Relaxed structures: Fm-3m SrO(100) on P42/nmc ZrO2(001)

1 cell of SrO(100) on 1 of ZrO2(001), with [01-1] along [100]; the film is strained by −1.2% and −1.2% in the plane and +0.9% along its normal. The learned potential PET-MAD placed the film on the substrate, for up to three pairs of terminations. DFT then relaxed up to 6 Å on each side of the interface, with the rest of the substrate held and the rest of the film rigid, and the same atoms of each slab alone.

The interface (21 O, 7 Sr and 7 Zr atoms), relaxed in r2SCAN+rVV10:
35
Lattice="3.5958 0 0 0 3.5958 0 0 0 50.4" pbc="T T F"
O 1.779 0.008 7.634
Zr 1.781 1.804 8.581
O 3.58 1.808 9.519
O 1.781 0.009 10.251
Zr 3.577 0.001 11.221
O 3.589 1.799 12.226
O 1.796 0 12.831
Zr 1.798 1.798 13.84
O 0 1.798 14.881
O 1.798 0 15.4
Zr 0 0 16.441
O 0 1.798 17.482
O 1.798 0 18
Zr 1.798 1.798 19.041
O 3.595 1.797 20.051
O 1.784 0.003 20.665
Zr 3.592 0.021 21.661
O 3.483 1.816 22.625
O 1.65 0.032 23.409
Zr 1.644 1.831 24.334
O 3.442 1.98 25.19
O 1.647 1.715 27.2
Sr 3.446 3.564 27.184
Sr 1.649 1.75 29.759
O 3.447 3.546 29.755
O 1.65 1.752 32.344
Sr 3.448 3.55 32.344
Sr 1.65 1.752 34.941
O 3.448 3.55 34.941
O 1.65 1.752 37.538
Sr 3.448 3.55 37.538
Sr 1.651 1.753 40.135
O 3.447 3.551 40.131
O 1.65 1.748 42.629
Sr 3.448 3.55 42.707

The strained slab of Fm-3m SrO(100) alone (7 O and 7 Sr atoms), relaxed in r2SCAN+rVV10:
14
Lattice="3.5958 0 0 0 3.5958 0 0 0 28.8" pbc="T T F"
O 1.659 1.79 6.715
Sr 3.458 3.589 6.653
Sr 1.659 1.792 9.217
O 3.458 3.59 9.191
O 1.66 1.792 11.803
Sr 3.458 3.59 11.803
Sr 1.66 1.792 14.4
O 3.458 3.59 14.4
O 1.66 1.792 16.997
Sr 3.458 3.59 16.997
Sr 1.66 1.793 19.594
O 3.457 3.591 19.59
O 1.659 1.788 22.088
Sr 3.458 3.59 22.166
